Relaxed structures from a DFT study of these cases:
- a 2-atom Cu cluster on monolayer MoSe2
- a single Cu adatom on monolayer MoSe2
- a 3-atom Cu cluster on monolayer MoSe2
- a 4-atom Cu cluster on monolayer MoSe2
- a 5-atom Cu cluster on monolayer MoSe2
- a 6-atom Cu cluster on monolayer MoSe2

They can include metastable forms and reference structures, such as a clean host or a free molecule. Learned potentials proposed many of the starting structures, and made any amorphous part.

A slab (Cu3Mo16Se32, net moment 0.9 μB), relaxed in PBEsol:
51
Lattice="13.0708 0 0 6.5354 11.3196 0 0 0 21.5617" pbc="T T F"
Se 1.62 0.941 1.942
Se 8.182 0.942 1.942
Se 11.436 0.946 1.924
Se 4.902 0.953 1.941
Se 3.265 3.784 1.949
Se 9.816 3.769 1.946
Se 13.058 3.769 1.947
Se 8.159 6.594 1.939
Se 11.437 6.597 1.927
Se 14.715 6.594 1.94
Se 9.802 9.434 1.924
Se 13.072 9.434 1.923
Se 6.538 3.784 1.95
Se 4.902 6.635 2.009
Se 6.508 9.426 2.005
Se 16.367 9.426 2.005
Mo 9.832 0.033 3.619
Mo 13.041 0.033 3.62
Mo 4.901 2.839 3.609
Mo 8.175 2.832 3.605
Mo 11.437 2.809 3.615
Mo 14.699 2.832 3.604
Mo 6.548 5.658 3.632
Mo 9.804 5.666 3.601
Mo 13.069 5.665 3.601
Mo 16.327 5.657 3.632
Mo 8.201 8.473 3.601
Mo 11.437 8.489 3.585
Mo 14.672 8.474 3.601
Mo 9.803 11.313 3.597
Mo 13.071 11.312 3.597
Mo 4.902 8.486 3.712
Se 4.902 0.941 5.26
Se 11.436 0.92 5.346
Se 1.642 0.954 5.269
Se 8.16 0.953 5.269
Se 3.255 3.754 5.281
Se 6.548 3.753 5.279
Se 9.803 3.782 5.269
Se 13.071 3.782 5.269
Se 8.19 6.601 5.284
Se 11.437 6.609 5.26
Se 14.684 6.601 5.283
Se 9.828 9.431 5.261
Se 13.046 9.431 5.262
Se 6.649 9.482 5.315
Se 16.226 9.482 5.315
Se 4.902 6.505 5.351
Cu 4.905 8.483 6.612
Cu 17.957 10.805 7.226
Cu 17.969 9.123 8.808

A slab (Cu3Mo16Se32, net moment 0.9 μB), relaxed in rev-vdW-DF2:
51
Lattice="13.2148 0 0 6.6074 11.4444 0 0 0 21.7994" pbc="T T F"
Se 1.64 0.954 1.975
Se 4.955 0.964 1.974
Se 8.271 0.954 1.975
Se 11.562 0.958 1.952
Se 3.302 3.826 1.982
Se 6.609 3.826 1.984
Se 9.922 3.81 1.979
Se 13.204 3.81 1.98
Se 4.956 6.705 2.035
Se 8.251 6.665 1.97
Se 11.563 6.669 1.962
Se 14.875 6.665 1.971
Se 6.584 9.532 2.029
Se 9.912 9.538 1.955
Se 13.214 9.538 1.954
Se 16.543 9.531 2.029
Mo 8.265 2.863 3.648
Mo 14.863 2.863 3.648
Mo 9.912 5.726 3.644
Mo 13.214 5.726 3.644
Mo 8.293 8.565 3.638
Mo 11.563 8.583 3.627
Mo 14.833 8.566 3.638
Mo 9.911 11.438 3.639
Mo 13.215 11.437 3.639
Mo 9.941 0.033 3.657
Mo 13.183 0.033 3.658
Mo 11.563 2.839 3.655
Mo 4.955 2.87 3.652
Mo 6.619 5.723 3.672
Mo 16.507 5.722 3.672
Mo 4.957 8.581 3.742
Se 1.659 0.962 5.319
Se 4.956 0.951 5.311
Se 8.252 0.962 5.319
Se 3.292 3.798 5.332
Se 6.619 3.798 5.331
Se 9.912 3.821 5.322
Se 13.214 3.821 5.322
Se 8.279 6.675 5.334
Se 11.563 6.682 5.311
Se 14.847 6.675 5.333
Se 9.934 9.534 5.311
Se 13.192 9.534 5.312
Se 11.562 0.926 5.395
Se 4.956 6.592 5.399
Se 6.717 9.581 5.352
Se 16.41 9.58 5.351
Cu 18.173 8.593 6.715
Cu 18.158 10.961 7.364
Cu 18.168 9.235 8.94

A slab (Cu4Mo16Se32), relaxed in r2SCAN+rVV10:
52
Lattice="13.2152 0 0 6.6076 11.4447 0 0 0 21.8" pbc="T T F"
Se 1.646 0.959 1.993
Se 4.975 0.954 2.035
Se 8.243 0.954 2.033
Se 11.572 0.959 1.993
Se 3.311 3.813 2.006
Se 6.606 3.821 1.987
Se 9.908 3.811 2.002
Se 13.218 3.812 2.005
Se 4.948 6.68 1.987
Se 8.265 6.674 1.983
Se 11.56 6.673 1.997
Se 14.874 6.675 2.002
Se 6.603 9.549 1.987
Se 9.92 9.534 1.985
Se 13.216 9.547 2.012
Se 16.508 9.534 1.987
Mo 6.605 5.734 3.634
Mo 8.258 8.585 3.635
Mo 18.165 8.588 3.64
Mo 9.889 11.433 3.645
Mo 16.541 11.432 3.645
Mo 13.215 0.004 3.655
Mo 1.655 2.856 3.662
Mo 4.975 2.884 3.664
Mo 8.239 2.885 3.659
Mo 11.563 2.857 3.66
Mo 3.309 5.722 3.661
Mo 9.907 5.722 3.655
Mo 13.215 5.724 3.655
Mo 11.559 8.576 3.654
Mo 14.869 8.579 3.657
Mo 13.216 11.42 3.706
Se 1.649 0.948 5.315
Se 4.906 0.948 5.335
Se 11.568 0.949 5.313
Se 8.311 0.951 5.335
Se 3.311 3.816 5.32
Se 6.611 3.845 5.324
Se 9.906 3.817 5.315
Se 13.216 3.817 5.312
Se 4.962 6.691 5.305
Se 8.254 6.69 5.299
Se 11.56 6.669 5.314
Se 14.869 6.669 5.317
Se 6.609 9.529 5.297
Se 9.894 9.532 5.308
Se 13.214 9.502 5.33
Se 16.53 9.536 5.316
Cu 5.485 0.957 7.607
Cu 7.748 0.971 7.617
Cu 6.596 3.036 7.567
Cu 13.247 10.34 7.553

A slab (Cu4Mo16Se32), relaxed in r2SCAN+rVV10:
52
Lattice="13.2152 0 0 6.6076 11.4447 0 0 0 21.8" pbc="T T F"
Se 1.65 0.958 1.988
Se 4.973 0.965 1.992
Se 8.266 0.95 2.004
Se 11.558 0.96 2.022
Se 3.304 3.814 2.006
Se 6.599 3.815 2.014
Se 9.912 3.812 1.999
Se 13.21 3.826 1.976
Se 4.945 6.671 2.015
Se 8.252 6.671 1.999
Se 11.566 6.684 1.985
Se 14.879 6.686 2
Se 6.606 9.521 1.989
Se 9.908 9.529 1.977
Se 13.224 9.544 1.996
Se 16.521 9.541 2.011
Mo 11.584 2.885 3.648
Mo 14.848 2.879 3.637
Mo 9.914 5.726 3.647
Mo 13.219 5.733 3.639
Mo 11.559 8.587 3.641
Mo 6.615 11.417 3.646
Mo 9.93 11.433 3.625
Mo 6.613 0.003 3.658
Mo 4.944 2.854 3.669
Mo 8.257 2.855 3.66
Mo 6.602 5.723 3.666
Mo 16.506 5.714 3.671
Mo 4.956 8.58 3.664
Mo 8.261 8.58 3.65
Mo 14.867 8.587 3.662
Mo 16.506 11.44 3.677
Se 1.683 0.927 5.3
Se 4.954 0.941 5.314
Se 8.25 0.958 5.329
Se 11.576 0.967 5.321
Se 6.605 3.813 5.321
Se 9.913 3.823 5.302
Se 13.22 3.838 5.329
Se 4.949 6.671 5.326
Se 8.267 6.672 5.316
Se 11.561 6.685 5.303
Se 14.857 6.683 5.319
Se 6.629 9.531 5.325
Se 9.915 9.539 5.309
Se 13.207 9.538 5.311
Se 16.516 9.534 5.33
Se 3.269 3.797 5.352
Cu 14.492 2.813 7.15
Cu 12.728 1.141 7.314
Cu 7.129 10.444 7.489
Cu 1.381 0.916 8.556

A slab (Cu4Mo16Se32), relaxed in r2SCAN+rVV10:
52
Lattice="13.2152 0 0 6.6076 11.4447 0 0 0 21.8" pbc="T T F"
Se 1.657 0.956 1.983
Se 4.955 0.952 1.998
Se 8.261 0.952 1.998
Se 11.558 0.956 1.984
Se 3.309 3.814 1.99
Se 6.608 3.822 2.009
Se 9.906 3.814 1.99
Se 13.215 3.819 1.985
Se 4.966 6.677 2.034
Se 8.25 6.676 2.034
Se 11.566 6.679 1.991
Se 14.864 6.68 1.991
Se 6.607 9.542 1.986
Se 9.905 9.532 2.003
Se 13.215 9.537 2.003
Se 16.525 9.532 2.003
Mo 13.216 0.013 3.634
Mo 11.565 2.863 3.642
Mo 14.866 2.863 3.642
Mo 13.215 5.724 3.649
Mo 3.3 0 3.653
Mo 6.608 0.002 3.658
Mo 9.915 0 3.653
Mo 4.952 2.855 3.654
Mo 8.263 2.856 3.656
Mo 6.607 5.7 3.7
Mo 9.936 5.712 3.652
Mo 16.495 5.713 3.652
Mo 4.975 8.607 3.664
Mo 8.239 8.607 3.663
Mo 11.563 8.578 3.659
Mo 14.866 8.578 3.659
Se 4.95 0.947 5.315
Se 8.265 0.946 5.316
Se 1.649 0.963 5.303
Se 11.568 0.962 5.303
Se 3.29 3.809 5.314
Se 6.607 3.783 5.329
Se 9.926 3.809 5.315
Se 13.215 3.813 5.3
Se 4.911 6.67 5.336
Se 8.305 6.671 5.335
Se 11.575 6.673 5.315
Se 14.855 6.673 5.315
Se 9.908 9.541 5.316
Se 13.215 9.538 5.314
Se 16.522 9.541 5.317
Se 6.607 9.569 5.323
Cu 6.603 4.669 7.533
Cu 5.472 6.744 7.606
Cu 7.74 6.74 7.603
Cu 6.611 8.814 7.587

A slab (Cu4Mo16Se32), relaxed in r2SCAN+rVV10:
52
Lattice="13.2152 0 0 6.6076 11.4447 0 0 0 21.8" pbc="T T F"
Se 8.25 0.93 1.988
Se 11.55 0.943 1.981
Se 1.651 0.953 1.982
Se 4.965 0.978 2.047
Se 3.33 3.811 2.047
Se 6.592 3.806 2.027
Se 9.918 3.813 1.964
Se 13.216 3.819 1.976
Se 4.931 6.68 1.988
Se 8.261 6.683 1.964
Se 11.576 6.683 1.99
Se 14.883 6.675 2.017
Se 6.591 9.531 1.981
Se 9.916 9.536 1.976
Se 16.518 9.537 2.008
Se 13.222 9.552 2.017
Mo 8.293 2.833 3.626
Mo 11.565 2.859 3.63
Mo 14.84 2.86 3.641
Mo 9.91 5.722 3.628
Mo 6.6 5.765 3.626
Mo 8.258 8.586 3.63
Mo 9.897 11.422 3.641
Mo 19.816 11.441 3.635
Mo 6.62 0.011 3.691
Mo 9.906 0.004 3.656
Mo 4.96 2.864 3.736
Mo 3.32 5.728 3.691
Mo 13.217 5.714 3.652
Mo 4.957 8.576 3.656
Mo 11.557 8.589 3.652
Mo 14.873 8.587 3.669
Se 1.634 0.943 5.293
Se 11.571 0.959 5.3
Se 9.929 3.817 5.288
Se 13.192 3.808 5.307
Se 6.727 3.884 5.309
Se 8.27 6.69 5.288
Se 11.556 6.672 5.297
Se 14.854 6.683 5.329
Se 6.616 9.541 5.3
Se 9.893 9.521 5.307
Se 13.215 9.523 5.329
Se 16.528 9.542 5.32
Se 4.925 0.872 5.368
Se 8.252 0.984 5.361
Se 3.218 3.829 5.368
Se 4.978 6.654 5.361
Cu 5.026 2.9 6.695
Cu 7.087 1.81 7.352
Cu 5.108 5.23 7.351
Cu 6.006 3.467 8.669

A slab (Cu4Mo16Se32), relaxed in r2SCAN+rVV10:
52
Lattice="13.2152 0 0 6.6076 11.4447 0 0 0 21.8" pbc="T T F"
Se 1.651 0.953 2.003
Se 4.954 0.958 1.998
Se 8.264 0.953 2.001
Se 11.562 0.957 2.005
Se 3.302 3.814 1.996
Se 6.605 3.813 1.994
Se 9.911 3.81 1.995
Se 13.216 3.816 2.001
Se 4.955 6.679 1.994
Se 8.258 6.674 1.993
Se 11.555 6.668 1.983
Se 14.866 6.678 2.001
Se 6.612 9.538 1.999
Se 9.914 9.537 2.001
Se 13.213 9.538 2.026
Se 16.526 9.54 1.998
Mo 3.308 5.718 3.65
Mo 6.606 5.72 3.649
Mo 9.906 5.716 3.648
Mo 13.197 5.73 3.647
Mo -0.001 -0.001 3.66
Mo 3.305 0.005 3.659
Mo 6.605 0.028 3.662
Mo 9.914 0 3.66
Mo 1.655 2.861 3.658
Mo 4.953 2.863 3.655
Mo 8.257 2.862 3.652
Mo 11.561 2.866 3.659
Mo 4.961 8.582 3.655
Mo 8.26 8.579 3.655
Mo 11.55 8.55 3.653
Mo 14.89 8.583 3.664
Se 1.651 0.954 5.316
Se 4.947 0.967 5.319
Se 8.26 0.966 5.32
Se 11.567 0.96 5.318
Se 3.304 3.816 5.314
Se 6.606 3.817 5.311
Se 9.906 3.814 5.313
Se 13.216 3.827 5.314
Se 4.956 6.67 5.315
Se 8.254 6.671 5.309
Se 11.561 6.659 5.327
Se 14.881 6.665 5.329
Se 6.614 9.535 5.316
Se 9.911 9.532 5.309
Se 16.539 9.525 5.326
Se 13.206 9.552 5.303
Cu 13.631 8.795 7.397
Cu 12.545 6.685 7.51
Cu 15.992 8.658 7.494
Cu 14.561 7.163 8.632

A slab (Cu4Mo16Se32), relaxed in PBEsol:
52
Lattice="13.0708 0 0 6.5354 11.3196 0 0 0 21.5617" pbc="T T F"
Se 1.639 0.946 1.933
Se 4.9 0.945 1.949
Se 8.17 0.945 1.949
Se 11.432 0.946 1.933
Se 3.275 3.774 1.943
Se 9.795 3.774 1.943
Se 13.071 3.778 1.934
Se 11.436 6.606 1.945
Se 14.705 6.606 1.945
Se 6.535 9.432 1.942
Se 6.535 3.786 1.971
Se 4.917 6.601 1.997
Se 8.154 6.601 1.997
Se 9.793 9.424 1.955
Se 13.071 9.433 1.952
Se 16.349 9.424 1.955
Mo 3.263 -0.001 3.608
Mo 6.535 0.003 3.613
Mo 9.808 0 3.608
Mo 13.071 0.012 3.591
Mo 4.896 2.825 3.617
Mo 8.175 2.825 3.617
Mo 11.438 2.832 3.597
Mo 14.703 2.832 3.598
Mo 9.826 5.649 3.616
Mo 16.316 5.649 3.616
Mo 13.071 5.662 3.605
Mo 4.921 8.513 3.629
Mo 8.15 8.513 3.629
Mo 11.438 8.486 3.616
Mo 14.704 8.486 3.615
Mo 6.535 5.639 3.677
Se 4.894 0.933 5.278
Se 8.177 0.932 5.278
Se 1.629 0.953 5.265
Se 11.441 0.953 5.264
Se 6.535 3.732 5.299
Se 3.25 3.765 5.282
Se 9.821 3.764 5.281
Se 13.071 3.771 5.263
Se 4.85 6.601 5.31
Se 8.221 6.601 5.31
Se 11.452 6.602 5.279
Se 14.69 6.602 5.279
Se 9.804 9.439 5.281
Se 13.071 9.436 5.277
Se 16.338 9.439 5.281
Se 6.536 9.47 5.292
Cu 6.533 4.582 7.497
Cu 6.537 8.707 7.542
Cu 5.399 6.644 7.571
Cu 7.671 6.642 7.57

A slab (Cu4Mo16Se32), relaxed in rev-vdW-DF2:
52
Lattice="13.2148 0 0 6.6074 11.4444 0 0 0 21.7994" pbc="T T F"
Se 1.656 0.956 1.968
Se 4.955 0.952 1.981
Se 8.26 0.952 1.981
Se 11.559 0.956 1.968
Se 3.31 3.815 1.975
Se 6.607 3.825 1.995
Se 9.905 3.815 1.974
Se 13.215 3.819 1.969
Se 4.968 6.675 2.021
Se 8.247 6.675 2.021
Se 11.564 6.678 1.977
Se 14.866 6.678 1.977
Se 6.607 9.542 1.969
Se 9.904 9.531 1.986
Se 13.215 9.537 1.986
Se 16.525 9.531 1.986
Mo 13.215 0.011 3.635
Mo 11.564 2.863 3.641
Mo 14.866 2.863 3.641
Mo 13.215 5.724 3.649
Mo 3.3 0 3.651
Mo 6.607 0.001 3.656
Mo 9.915 0 3.651
Mo 4.952 2.855 3.654
Mo 8.263 2.856 3.654
Mo 6.607 5.7 3.707
Mo 9.934 5.711 3.655
Mo 16.496 5.711 3.655
Mo 4.976 8.608 3.663
Mo 8.238 8.608 3.663
Mo 11.564 8.579 3.657
Mo 14.866 8.579 3.657
Se 4.95 0.946 5.33
Se 8.265 0.946 5.33
Se 1.649 0.963 5.318
Se 11.566 0.963 5.318
Se 3.29 3.806 5.33
Se 6.607 3.781 5.346
Se 9.925 3.806 5.33
Se 13.215 3.812 5.316
Se 11.575 6.673 5.331
Se 14.855 6.673 5.331
Se 9.909 9.541 5.33
Se 13.215 9.538 5.329
Se 16.521 9.541 5.33
Se 6.607 9.567 5.342
Se 4.911 6.678 5.35
Se 8.304 6.677 5.35
Cu 6.608 4.597 7.631
Cu 5.457 6.694 7.665
Cu 7.758 6.694 7.664
Cu 6.607 8.794 7.664

A slab (Cu4Mo16Se32), relaxed in PBEsol:
52
Lattice="13.0708 0 0 6.5354 11.3196 0 0 0 21.5617" pbc="T T F"
Se 6.532 3.77 1.948
Se 9.802 3.766 1.948
Se 4.899 6.606 1.945
Se 8.165 6.603 1.945
Se 11.429 6.597 1.938
Se 6.54 9.434 1.949
Se 1.634 0.944 1.957
Se 4.9 0.946 1.953
Se 8.171 0.941 1.954
Se 11.437 0.948 1.957
Se 3.267 3.771 1.951
Se 13.071 3.776 1.952
Se 14.703 6.606 1.954
Se 9.806 9.433 1.953
Se 13.07 9.432 1.981
Se 16.346 9.433 1.952
Mo 3.271 0.002 3.62
Mo 6.534 0.025 3.625
Mo 9.807 0.002 3.618
Mo 1.635 2.834 3.618
Mo 4.9 2.831 3.617
Mo 8.166 2.829 3.614
Mo 11.437 2.837 3.619
Mo 3.271 5.658 3.612
Mo 6.532 5.658 3.608
Mo 9.796 5.652 3.605
Mo 13.057 5.668 3.608
Mo 4.91 8.489 3.613
Mo 8.171 8.487 3.614
Mo 11.424 8.461 3.615
Mo 14.729 8.486 3.626
Mo 6.535 11.318 3.618
Se 1.631 0.945 5.28
Se 4.894 0.955 5.288
Se 8.172 0.954 5.288
Se 11.442 0.951 5.284
Se 3.267 3.776 5.281
Se 6.534 3.777 5.277
Se 9.796 3.772 5.279
Se 13.071 3.789 5.285
Se 4.899 6.6 5.283
Se 8.162 6.597 5.274
Se 11.43 6.583 5.285
Se 14.716 6.595 5.31
Se 6.544 9.431 5.282
Se 9.801 9.428 5.279
Se 13.062 9.443 5.268
Se 16.361 9.422 5.287
Cu 13.501 8.648 7.337
Cu 12.425 6.527 7.447
Cu 15.865 8.467 7.416
Cu 14.427 7.008 8.583

A slab (Cu4Mo16Se32), relaxed in rev-vdW-DF2:
52
Lattice="13.2148 0 0 6.6074 11.4444 0 0 0 21.7994" pbc="T T F"
Se 1.65 0.953 1.988
Se 4.952 0.959 1.981
Se 8.265 0.954 1.983
Se 11.561 0.957 1.99
Se 3.302 3.815 1.982
Se 6.605 3.813 1.981
Se 9.911 3.809 1.981
Se 13.214 3.816 1.985
Se 4.954 6.676 1.978
Se 8.256 6.677 1.98
Se 11.556 6.668 1.967
Se 14.867 6.674 1.983
Se 6.613 9.536 1.985
Se 9.911 9.536 1.985
Se 13.211 9.539 2.006
Se 16.528 9.541 1.981
Mo 9.907 5.717 3.646
Mo 13.2 5.729 3.648
Mo 3.307 0.003 3.659
Mo 6.606 0.029 3.659
Mo 9.913 0.001 3.661
Mo 1.654 2.864 3.658
Mo 4.953 2.863 3.656
Mo 8.257 2.861 3.654
Mo 11.562 2.866 3.661
Mo 3.308 5.718 3.653
Mo 6.606 5.72 3.65
Mo 4.961 8.582 3.655
Mo 8.261 8.58 3.66
Mo 11.549 8.553 3.652
Mo 14.89 8.581 3.658
Mo 6.606 11.442 3.66
Se 1.651 0.954 5.331
Se 4.949 0.965 5.335
Se 8.258 0.965 5.337
Se 11.567 0.959 5.336
Se 3.303 3.816 5.332
Se 6.605 3.817 5.327
Se 9.904 3.816 5.33
Se 13.217 3.827 5.332
Se 4.956 6.671 5.332
Se 8.255 6.669 5.327
Se 11.56 6.66 5.338
Se 14.877 6.67 5.342
Se 6.612 9.535 5.334
Se 9.914 9.533 5.329
Se 13.208 9.55 5.309
Se 16.535 9.522 5.337
Cu 13.621 8.81 7.443
Cu 12.497 6.681 7.595
Cu 16.016 8.65 7.566
Cu 14.544 7.161 8.725

A slab (Cu5Mo16Se32, net moment 1 μB), relaxed in r2SCAN+rVV10:
53
Lattice="13.2152 0 0 6.6076 11.4447 0 0 0 21.8" pbc="T T F"
Se 1.651 0.957 1.992
Se 4.957 0.951 2.009
Se 8.263 0.951 1.998
Se 11.561 0.953 1.992
Se 3.303 3.814 2.006
Se 6.611 3.819 2.008
Se 9.915 3.813 1.993
Se 13.217 3.812 1.992
Se 4.961 6.677 2.008
Se 8.255 6.674 1.999
Se 11.561 6.676 1.998
Se 14.866 6.679 2.009
Se 6.608 9.541 1.993
Se 9.91 9.536 1.998
Se 13.223 9.541 1.999
Se 16.518 9.541 1.998
Mo 13.213 0.003 3.649
Mo 11.565 2.858 3.649
Mo 9.914 0.001 3.656
Mo 4.961 2.863 3.657
Mo 8.273 2.856 3.653
Mo 14.856 2.855 3.656
Mo 3.308 5.726 3.657
Mo 6.606 5.722 3.661
Mo 9.911 5.717 3.653
Mo 13.205 5.711 3.654
Mo 8.255 8.586 3.653
Mo 11.566 8.585 3.654
Mo 14.866 8.595 3.659
Mo 18.173 8.598 3.653
Mo 9.897 11.441 3.654
Mo 13.224 11.438 3.659
Se 4.943 0.946 5.309
Se 1.646 0.951 5.321
Se 8.27 0.951 5.317
Se 11.568 0.956 5.31
Se 3.282 3.802 5.326
Se 6.624 3.815 5.328
Se 9.922 3.813 5.312
Se 13.21 3.812 5.321
Se 4.964 6.69 5.328
Se 8.265 6.679 5.313
Se 11.557 6.676 5.311
Se 14.854 6.668 5.309
Se 6.611 9.548 5.312
Se 9.909 9.532 5.311
Se 13.21 9.535 5.321
Se 16.522 9.549 5.317
Cu 4.472 1.897 7.44
Cu 15.443 5.777 7.436
Cu 5.79 3.846 7.527
Cu 4.575 5.949 7.527
Cu 3.52 3.936 8.095

A slab (Cu5Mo16Se32, net moment 1 μB), relaxed in r2SCAN+rVV10:
53
Lattice="13.2152 0 0 6.6076 11.4447 0 0 0 21.8" pbc="T T F"
Se 1.652 0.942 1.998
Se 4.954 0.95 1.993
Se 8.267 0.967 1.994
Se 11.572 0.954 2.004
Se 3.304 3.813 1.987
Se 6.608 3.817 2.016
Se 9.901 3.811 2.017
Se 13.2 3.814 2.003
Se 4.98 6.683 1.984
Se 8.256 6.669 2.021
Se 11.559 6.668 2.012
Se 14.848 6.688 1.974
Se 6.614 9.542 2.003
Se 9.91 9.533 2.006
Se 13.212 9.541 1.981
Se 16.529 9.544 1.986
Mo 4.961 2.848 3.649
Mo 14.851 2.848 3.641
Mo 16.513 5.761 3.609
Mo 4.958 8.587 3.649
Mo 14.866 8.598 3.632
Mo 13.229 11.44 3.637
Mo 3.307 0.002 3.656
Mo 9.914 0 3.65
Mo 8.251 2.853 3.674
Mo 11.552 2.854 3.666
Mo 6.598 5.718 3.677
Mo 9.907 5.715 3.675
Mo 13.226 5.722 3.658
Mo 8.255 8.582 3.667
Mo 11.571 8.585 3.657
Mo 6.61 11.439 3.665
Se 4.976 0.925 5.323
Se 8.264 0.938 5.314
Se 11.557 0.943 5.32
Se 1.673 0.961 5.338
Se 9.905 3.808 5.33
Se 13.217 3.801 5.332
Se 3.291 3.863 5.274
Se 4.934 6.683 5.312
Se 8.257 6.677 5.329
Se 11.571 6.678 5.318
Se 14.884 6.699 5.301
Se 6.602 9.532 5.322
Se 9.916 9.533 5.315
Se 13.225 9.54 5.304
Se 16.518 9.541 5.3
Se 6.591 3.803 5.365
Cu 4.863 2.729 6.989
Cu 2.633 1.902 7.358
Cu 14.288 3.786 7.443
Cu 15.324 5.881 7.481
Cu 3.279 3.99 8.22

A slab (Cu5Mo16Se32, net moment 1 μB), relaxed in r2SCAN+rVV10:
53
Lattice="13.2152 0 0 6.6076 11.4447 0 0 0 21.8" pbc="T T F"
Se 1.646 0.95 2.007
Se 4.949 0.961 1.988
Se 8.272 0.96 1.998
Se 11.561 0.955 2.015
Se 3.306 3.806 1.987
Se 6.612 3.817 2.004
Se 9.912 3.82 2.014
Se 13.21 3.808 1.999
Se 4.967 6.684 1.998
Se 8.264 6.674 2.014
Se 11.544 6.665 1.99
Se 14.871 6.663 1.989
Se 6.607 9.534 2.015
Se 9.903 9.536 1.999
Se 13.206 9.547 1.989
Se 16.54 9.549 1.993
Mo 6.602 0.028 3.642
Mo 3.325 5.704 3.642
Mo 13.19 5.722 3.641
Mo 11.551 8.562 3.642
Mo 14.883 8.593 3.623
Mo 3.307 0.003 3.657
Mo 9.91 -0.001 3.669
Mo 1.656 2.863 3.657
Mo 4.953 2.859 3.654
Mo 8.259 2.862 3.661
Mo 11.563 2.861 3.668
Mo 6.608 5.721 3.661
Mo 9.912 5.722 3.675
Mo 4.954 8.583 3.669
Mo 8.26 8.583 3.668
Mo 19.82 11.443 3.671
Se 1.656 0.956 5.316
Se 4.957 0.958 5.316
Se 8.251 0.958 5.321
Se 11.562 0.956 5.327
Se 3.308 3.813 5.315
Se 6.605 3.813 5.314
Se 9.908 3.809 5.325
Se 13.219 3.827 5.314
Se 4.955 6.666 5.321
Se 8.253 6.676 5.325
Se 14.883 6.661 5.254
Se 6.608 9.534 5.327
Se 9.924 9.534 5.314
Se 16.498 9.525 5.338
Se 13.211 9.559 5.254
Se 11.574 6.682 5.354
Cu 14.65 6.965 7.472
Cu 13.358 9.204 7.472
Cu 12.29 7.095 7.737
Cu 15.708 9.068 7.757
Cu 13.968 8.063 9.317

A slab (Cu5Mo16Se32, net moment 1 μB), relaxed in r2SCAN+rVV10:
53
Lattice="13.2152 0 0 6.6076 11.4447 0 0 0 21.8" pbc="T T F"
Se 1.652 0.953 1.994
Se 4.952 0.952 1.996
Se 8.259 0.956 1.998
Se 11.566 0.952 1.995
Se 3.302 3.815 1.997
Se 6.604 3.811 2.002
Se 9.915 3.81 2.002
Se 13.217 3.814 1.997
Se 4.955 6.677 2.006
Se 8.26 6.676 2
Se 11.564 6.676 2.006
Se 14.867 6.673 1.997
Se 6.61 9.536 1.992
Se 9.909 9.537 1.992
Se 13.218 9.541 1.999
Se 16.517 9.54 1.999
Mo 6.605 0.003 3.657
Mo 9.914 0.003 3.656
Mo 1.652 2.857 3.653
Mo 4.945 2.852 3.655
Mo 8.259 2.864 3.653
Mo 11.575 2.852 3.655
Mo 6.609 5.717 3.654
Mo 9.91 5.717 3.654
Mo 13.225 5.718 3.656
Mo 16.509 5.718 3.657
Mo 8.26 8.591 3.655
Mo 11.56 8.597 3.654
Mo 14.867 8.58 3.659
Mo 18.174 8.597 3.654
Mo 6.612 11.443 3.651
Mo 9.907 11.443 3.652
Se 4.948 0.946 5.316
Se 11.571 0.946 5.315
Se 1.651 0.951 5.312
Se 8.26 0.957 5.313
Se 3.295 3.808 5.317
Se 6.602 3.8 5.325
Se 9.917 3.8 5.325
Se 13.224 3.809 5.317
Se 4.958 6.691 5.309
Se 8.26 6.7 5.334
Se 11.562 6.691 5.309
Se 14.867 6.676 5.322
Se 6.61 9.54 5.322
Se 9.909 9.54 5.322
Se 13.217 9.542 5.315
Se 16.517 9.543 5.315
Cu 6.065 6.605 7.407
Cu 10.462 6.602 7.411
Cu 7.057 4.475 7.53
Cu 9.466 4.474 7.53
Cu 8.263 6.37 8.187

A slab (Cu5Mo16Se32, net moment 1 μB), relaxed in r2SCAN+rVV10:
53
Lattice="13.2152 0 0 6.6076 11.4447 0 0 0 21.8" pbc="T T F"
Se 1.651 0.953 1.993
Se 4.958 0.957 1.999
Se 8.258 0.957 1.999
Se 11.565 0.953 1.993
Se 3.3 3.812 1.995
Se 6.608 3.818 1.998
Se 9.915 3.813 1.996
Se 13.215 3.813 1.994
Se 4.953 6.672 2.002
Se 8.262 6.672 2.001
Se 11.565 6.676 1.997
Se 14.866 6.676 1.996
Se 6.607 9.537 2.002
Se 9.912 9.538 2.006
Se 13.215 9.534 1.997
Se 16.519 9.538 2.007
Mo 3.301 0.015 3.655
Mo 9.914 0.014 3.655
Mo 13.215 0.007 3.655
Mo 4.953 2.864 3.656
Mo 8.262 2.864 3.656
Mo 11.567 2.859 3.653
Mo 14.863 2.859 3.652
Mo 6.608 5.725 3.653
Mo 9.923 5.714 3.655
Mo 13.216 5.718 3.653
Mo 16.507 5.713 3.654
Mo 4.958 8.578 3.655
Mo 8.256 8.578 3.655
Mo 11.574 8.579 3.656
Mo 14.857 8.579 3.656
Mo 13.215 11.441 3.658
Se 1.649 0.957 5.322
Se 4.958 0.96 5.315
Se 8.257 0.959 5.315
Se 11.566 0.957 5.322
Se 3.296 3.808 5.315
Se 6.607 3.817 5.313
Se 9.918 3.808 5.315
Se 13.215 3.813 5.312
Se 4.949 6.66 5.324
Se 8.265 6.661 5.325
Se 11.573 6.67 5.316
Se 14.859 6.669 5.317
Se 13.215 9.538 5.321
Se 6.608 9.562 5.336
Se 9.91 9.552 5.308
Se 16.52 9.552 5.308
Cu 17.614 9.44 7.408
Cu 8.797 9.461 7.4
Cu 5.404 7.316 7.533
Cu 7.814 7.325 7.532
Cu 6.601 9.218 8.18
